Relaxed surfaces of Pb2Ta2O7 (Ima2)

Miller indices refer to the conventional cell with roughly a = 10.6 Å, b = 7.8 Å, c = 7.5 Å. A slab's termination, or an adsorbate's site, needn't be the most stable one. Unless it was free, the lattice is the bulk crystal's, which may come from another functional.

A (110) slab (28 O, 8 Pb and 8 Ta atoms), relaxed in r2SCAN with the first 18 atoms held:
44
Lattice="7.4933 0 0 3.7466 6.6023 0 0 0 27.5658" pbc="T T F"
O 6.111 4.711 11.586
O 8.998 4.736 11.674
Ta 1.934 2.835 11.819
Ta 5.681 2.761 11.918
Pb 3.684 6.099 11.869
Ta 7.517 6.099 11.869
O 5.252 0.86 12.063
O 2.365 0.885 12.151
O 7.55 2.405 12.394
O 2.365 3.068 13.783
O 5.252 3.159 13.782
O 7.482 5.844 13.813
O 3.735 5.523 14.241
Pb 2.073 0.666 14.719
Ta 3.771 3.731 15.035
Pb 7.431 3.731 15.035
Pb 5.82 0.193 15.352
O 3.735 1.938 15.83
O 8.181 2.448 7.502
O 5.843 0.875 7.775
Pb 3.652 1.096 8.086
O 3.818 3.341 8.331
Pb 9.315 4.21 8.501
Ta 7.28 1.455 8.764
Pb 5.559 4.604 8.796
O 4.183 6.374 9.359
O 1.428 2.452 10.027
O 6.192 2.488 9.993
O 7.538 6.503 10.025
O 3.815 3.256 11.473
O 7.595 1.539 16.329
O 5.349 4.414 16.268
O 9.925 4.461 16.276
O 7.566 5.078 17.895
Ta 7.588 1.405 18.132
Ta 5.683 4.665 18.064
O 6.239 0.018 18.202
Pb 3.716 1.682 18.253
O 5.228 6.539 18.397
O 1.561 2.67 18.491
O 6.27 2.8 18.555
Ta 9.432 4.706 18.574
O 3.911 4.094 18.662
O 9.117 4.919 20.26

A (110) slab (56 O, 16 Pb and 16 Ta atoms), relaxed in r2SCAN with the first 24 atoms held:
88
Lattice="7.4933 0 0 0 13.2046 0 0 0 27.5666" pbc="T T F"
O 6.111 1.202 12.531
O 1.505 1.294 12.53
O 2.365 7.805 12.531
O 5.252 7.896 12.53
O 3.735 3.978 12.561
O 7.482 10.58 12.561
O 7.482 3.658 12.989
O 3.735 10.26 12.989
Pb 2.073 5.403 13.467
Pb 5.82 12.005 13.467
Ta 0.024 1.865 13.783
Pb 3.684 1.865 13.783
Ta 3.771 8.468 13.783
Pb 7.431 8.468 13.783
Pb 5.82 4.93 14.099
Pb 2.073 11.532 14.099
O 7.482 0.073 14.578
O 3.735 6.675 14.578
O 1.505 2.437 15.036
O 6.111 2.528 15.035
O 7.482 6.355 15.006
O 5.252 9.039 15.036
O 2.365 9.131 15.035
O 3.735 12.957 15.006
O 0.416 5.203 7.001
Pb 0.04 13.118 7.512
Ta 0.125 6.83 7.645
Pb 6.255 9.585 7.776
Pb 2.25 3.244 7.875
O 4.483 10.507 7.946
O 0.006 11.194 8.636
O 5.778 0.608 8.677
O 1.791 0.761 8.655
O 3.73 4.55 8.696
O 1.539 7.224 8.684
O 6.194 6.853 8.751
O 6.191 9.38 10.133
Pb 3.908 10.73 10.102
O 2.331 2.925 10.236
O 3.859 8.014 10.164
O 0.021 1.646 10.409
O 1.489 9.473 10.409
Ta 5.671 0.936 10.493
O 5.206 2.893 10.461
Ta 1.885 0.953 10.568
Ta 3.826 4.287 10.591
Ta 2.045 7.608 10.643
Pb 7.387 3.95 10.708
Ta 5.724 7.48 10.749
Ta 0.117 10.876 10.669
O 1.422 12.258 10.792
O 3.77 0.624 10.917
O 5.258 5.618 10.916
O 2.373 5.678 10.91
O 6.079 12.185 10.896
O 0.084 7.226 11.163
O 3.83 3.107 16.404
O 0.023 9.709 16.649
O 1.511 4.715 16.651
O 6.12 4.655 16.657
O 2.332 11.352 16.671
Ta 1.977 2.853 16.818
O 5.169 11.28 16.775
Ta 5.791 2.725 16.924
Pb 3.64 6.383 16.859
Ta 3.864 12.661 16.898
Ta 0.08 6.046 16.975
Ta 5.632 9.38 16.998
O 1.459 7.44 17.106
Ta 1.924 9.397 17.073
O 5.236 0.86 17.158
O 3.768 8.687 17.157
O 6.078 7.408 17.331
O 2.444 0.952 17.433
O 0.113 2.319 17.402
Pb 0.161 12.808 17.465
O 2.448 3.48 18.816
O 5.286 3.109 18.882
O 7.477 5.783 18.871
O 5.537 9.572 18.911
O 2.031 9.725 18.889
O 3.752 12.344 18.93
O 0.737 13.031 19.62
Pb 5.997 7.089 19.692
Pb 2.508 0.748 19.79
Ta 3.872 3.503 19.922
Pb 3.787 10.419 20.055
O 4.163 5.13 20.566

A (110) slab (28 O, 8 Pb and 8 Ta atoms), relaxed in r2SCAN with the first 20 atoms held:
44
Lattice="7.4933 0 0 3.7466 6.6023 0 0 0 28.5034" pbc="T T F"
O 8.998 4.736 11.675
Ta 1.934 2.835 11.82
Ta 5.681 2.761 11.919
Pb 3.684 6.099 11.87
Ta 7.517 6.099 11.87
O 5.252 0.86 12.064
O 2.365 0.885 12.152
O 7.55 2.405 12.395
O 2.365 3.068 13.784
O 5.252 3.159 13.783
O 7.482 5.844 13.814
O 3.735 5.523 14.242
Pb 2.073 0.666 14.72
Ta 3.771 3.731 15.036
Pb 7.431 3.731 15.036
Pb 5.82 0.193 15.352
O 3.735 1.938 15.831
O 7.482 1.618 16.259
O 5.252 4.302 16.289
O 9.858 4.394 16.288
O 6.866 2.759 7.581
O 1.693 0.895 7.768
Pb 3.589 1.503 8.713
Ta 7.752 1.603 8.755
Pb 5.93 4.506 8.752
O 7.049 0.067 9.466
O 7.331 6.271 9.915
O 1.581 2.423 9.962
O 6.264 2.675 10.084
O 3.798 3.192 11.42
O 6.099 4.743 11.761
O 7.52 5.11 17.682
Pb 3.759 1.551 18.078
Ta 9.43 4.616 18.059
O 5.106 6.572 18.141
O 9.756 6.56 18.123
Ta 5.678 4.724 18.239
Ta 7.488 1.354 18.26
O 5.845 2.645 18.37
O 8.862 2.818 18.38
O 3.69 4.216 18.702
O 6.234 4.643 20.035
O 7.403 1.45 20.153
Pb 5.78 2.676 20.845

A (112) slab (56 O, 16 Pb and 16 Ta atoms), relaxed in r2SCAN with the first 37 atoms held:
88
Lattice="7.5913 0 0 -3.2446 12.7997 0 0 0 28.4572" pbc="T T F"
O 5.707 0.559 11.748
Pb 0.452 5.001 11.912
Ta 4.155 4.94 11.993
Ta -1.213 11.391 11.986
Ta 2.597 11.432 12.043
O 2.587 9.418 12.245
O 2.272 0.501 12.36
O 3.74 6.846 12.532
O 0.928 7.302 12.578
O 4.462 11.494 12.623
O 2.923 4.26 13.359
O 5.638 5.076 13.364
Pb 4.135 1.567 13.524
Pb -1.619 7.638 13.589
Ta 2.47 7.956 13.599
Pb 0.415 1.83 13.911
O -0.758 10.916 13.899
O 1.984 11.644 13.894
O 0.462 4.32 14.639
O 4.046 8.62 14.558
O 5.947 2.621 14.776
O 1.241 9.051 14.775
O 2.236 6.49 14.973
Pb 4.572 10.933 15.137
Ta 6.152 4.522 15.211
Ta 0.684 10.871 15.218
Ta 2.37 4.563 15.268
O 2.36 2.55 15.47
O -1.2 6.432 15.585
O 0.701 0.433 15.803
O 4.235 4.626 15.848
O 0.269 12.777 15.757
O -0.548 10.191 16.584
O 2.167 11.007 16.588
Pb 0.663 7.498 16.749
Pb 5.746 0.77 16.814
Ta 2.243 1.088 16.823
Pb 4.565 2.971 7.354
O 2.984 12.14 7.533
O 2.536 3.81 7.58
O 2.437 7.06 8.047
O 4.614 5.375 8.141
O -2.461 10.334 8.277
Ta 2.485 5.384 8.622
Pb 1.018 11.963 8.615
Ta 4.241 11.842 8.859
O -1.156 7.458 8.962
O 6.066 3.491 9.088
O 0.559 5.24 9.126
Ta -1.349 5.614 9.082
O 4.482 1.283 9.203
O -0.239 1.003 9.377
Pb 4.627 8.628 9.661
O 3.012 11.109 10.074
O -1.698 12.109 10.159
Pb 1.882 1.652 10.364
Ta 6.02 2.059 10.367
O 2.944 5.157 10.506
Pb 0.681 8.706 10.676
O 5.743 5.644 10.872
O -1.418 9.525 11.334
O -0.102 2.712 11.412
O 0.693 11.188 11.423
O 4.662 3.109 11.507
O -0.883 4.132 17.056
O 1.769 4.803 17.05
Pb 4.393 7.711 17.212
O 4.527 10.084 17.636
O 3.859 1.716 17.734
O 1.033 2.247 18.052
O -1.332 12.349 18.115
Pb 4.297 3.929 18.395
Ta 2.593 10.4 18.364
Ta 0.63 4.092 18.5
Ta -1.176 10.285 18.527
O -1.247 8.256 18.607
O 2.695 8.516 18.726
O 0.569 6.287 18.779
O 0.739 10.392 18.893
O 3.155 11.958 19.202
O 4.517 6.298 19.315
O 2.117 4.318 19.656
O -0.884 4.469 19.693
Ta -1.172 6.48 19.713
Pb 0.73 0.048 20.025
O -1.861 10.735 20.171
Pb 2.393 6.622 20.29
O -0.823 6.96 21.345

A (101) slab (56 O, 16 Pb and 16 Ta atoms), relaxed in r2SCAN with the first 38 atoms held:
88
Lattice="7.5913 0 0 -0.6484 13.5021 0 0 0 27.1276" pbc="T T F"
O 5.53 0.745 11.425
O 1.41 7.496 11.425
O 7.34 5.189 11.602
O 3.22 11.94 11.602
Pb 3.667 2.238 11.938
Pb 7.139 8.989 11.938
Ta 1.65 5.64 12.009
Ta 5.432 5.703 12.039
Ta 5.122 12.391 12.009
Ta 1.312 12.454 12.039
Pb 7.387 2.654 12.153
Pb 3.267 9.405 12.153
O 1.855 3.762 12.535
O 3.567 6.035 12.519
O 5.326 10.513 12.535
O -0.553 12.786 12.519
O 5.442 4.03 13.178
O 1.322 10.781 13.178
O 2.573 0.023 13.564
O 6.045 6.774 13.564
O 1.195 6.136 13.916
O 4.667 12.887 13.916
O 7.101 2.33 14.482
O 2.981 9.081 14.482
O 4.289 1.908 14.659
O 0.169 8.659 14.659
Pb 3.457 6.742 14.995
Pb 6.928 13.493 14.995
Ta 5.559 3.393 15.066
Ta -0.246 6.727 15.096
Ta 1.439 10.144 15.066
Ta 3.225 13.478 15.096
Pb 2.056 3.109 15.21
Pb 5.528 9.86 15.21
O 3.983 4.433 15.592
O 6.787 4.916 15.576
O -0.137 11.185 15.592
O 2.668 11.667 15.576
O 5.87 11.138 7.623
Pb 7.188 4.165 7.697
O 3.183 0.394 7.949
O 5.15 3.639 8.032
O 6.829 6.984 7.976
O 1.084 10.243 8.084
Pb 3.759 11.121 8.424
O 0.316 2.175 8.52
O 4.191 6.176 8.514
O 4.073 8.909 8.452
Pb 1.269 8.009 8.81
O -0.029 13.04 8.75
Ta 5.377 7.665 8.924
Ta -0.374 11.062 8.9
Pb 6.009 0.603 8.991
Ta 1.872 1.029 8.973
Ta 3.817 4.4 9.216
O 2.91 2.712 9.409
O 6.664 9.178 9.576
O 2.28 5.196 10.18
O 5.551 11.9 10.161
O 4.906 4.303 10.697
O 0.648 11.228 10.693
O 5.427 7.188 10.798
O 2.105 0.559 10.854
O 2.37 0.766 16.258
O 5.815 7.506 16.253
O 0.915 6.678 16.618
O 4.465 13.439 16.656
O 1.777 9.433 16.917
O 5.918 2.859 17.018
O 0.004 0.634 17.566
O 3.462 7.294 17.553
O 1.407 3.191 17.847
Ta 5.55 1.256 17.935
Ta 1.823 1.391 18.035
O 4.841 9.741 18.04
Ta 5.412 7.945 18.07
Pb -0.121 4.991 18.155
O 3.748 1.687 18.325
Ta 1.612 7.914 18.279
Pb 2.935 10.865 18.309
O -0.322 8.203 18.48
Pb 3.575 5.159 18.557
O 1.622 6.18 19.176
O 5.283 6.507 19.264
O 2.281 9.076 19.525
Pb 6.884 12.669 19.521
O 1.649 0.513 19.669
O 6.012 0.74 19.664

A (001) slab (42 O, 12 Pb and 12 Ta atoms), relaxed in r2SCAN with the first 22 atoms held:
66
Lattice="7.9088 0 0 0 10.5741 0 0 0 24.691" pbc="T T F"
O 7.248 1.208 11.197
O 7.248 4.079 11.197
O 0.661 6.495 11.197
O 0.661 9.366 11.197
Ta 5.993 2.644 11.626
Ta 1.916 7.931 11.626
Pb 2.372 2.644 11.765
Pb 5.537 7.931 11.765
O 4.56 1.281 12.056
O 4.56 4.006 12.056
O 3.349 6.568 12.056
O 3.349 9.293 12.056
Pb 0 0 13.376
O 2.245 0.96 13.426
O 2.245 4.327 13.426
Pb 0 5.287 13.376
O 5.664 6.247 13.426
O 5.664 9.614 13.426
Ta 3.954 0 13.462
O 6.588 2.644 13.494
Ta 3.954 5.287 13.462
O 1.321 7.931 13.494
O 4.717 1.241 7.44
O 4.704 4.033 7.439
O 3.191 6.528 7.44
O 3.205 9.32 7.439
Pb 1.453 2.642 8.002
Pb 6.456 7.929 8.002
Ta 5.711 2.642 8.06
Ta 2.198 7.929 8.06
O 7.329 1.32 8.308
O 7.325 3.966 8.306
O 0.58 6.607 8.308
O 0.584 9.253 8.306
Pb 3.953 5.284 9.18
Pb 3.956 10.571 9.18
Ta 0.001 -0.001 9.592
Ta -0.001 5.286 9.592
O 1.694 1.029 9.663
O 1.691 4.251 9.665
O 6.215 6.316 9.663
O 6.218 9.538 9.665
O 5.134 2.641 9.84
O 2.775 7.928 9.84
O 4.553 1.218 15.004
O 4.558 4.025 14.954
O 3.356 6.505 15.004
O 3.35 9.312 14.954
Pb 2.422 2.543 15.27
Pb 5.487 7.83 15.27
Ta 5.897 2.719 15.388
Ta 2.012 8.006 15.388
O 7.494 1.394 15.676
O 0.415 6.681 15.676
O 7.273 4.063 15.885
O 0.636 9.35 15.885
Ta 0.314 0.28 16.971
Ta 7.595 5.567 16.971
O 5.321 2.458 17.174
O 2.588 7.745 17.174
O 1.921 1.05 17.427
O 5.987 6.337 17.427
Pb 4.593 0.453 17.588
Pb 3.316 5.74 17.588
O 1.051 5.28 18.153
O 6.858 10.567 18.153
